Relaxed surfaces of SnGeSeS (P21/m)

Miller indices refer to the conventional cell with roughly a = 4.5 Å, b = 3.9 Å, c = 11.3 Å, beta = 90.3°. A slab's termination, or an adsorbate's site, needn't be the most stable one. Unless it was free, the lattice is the bulk crystal's, which may come from another functional.

A (001) slab (2 Ge, 2 S, 2 Se and 2 Sn atoms), relaxed in r2SCAN+rVV10:
8
Lattice="3.8953 0 0 0 4.4498 0 0 0 22.5355" pbc="T T F"
Ge 0.974 1.815 7.204
Se 2.921 0.105 7.257
S 0.974 2.207 9.574
Sn 2.921 3.963 9.92
Sn 0.974 0.487 12.615
S 2.921 2.243 12.962
Ge 2.921 2.635 15.332
Se 0.974 4.345 15.279

A (001) slab (2 Ge, 2 S, 2 Se and 2 Sn atoms), relaxed in r2SCAN+rVV10:
8
Lattice="3.8953 0 0 0 4.4498 0 0 0 22.7927" pbc="T T F"
Sn 0.974 0.635 7.16
S 2.921 2.37 7.6
Se 0.974 0.049 9.795
Ge 2.921 2.8 9.966
Ge 0.974 1.808 12.827
Se 2.921 0.109 12.998
S 0.974 2.238 15.193
Sn 2.921 3.972 15.632
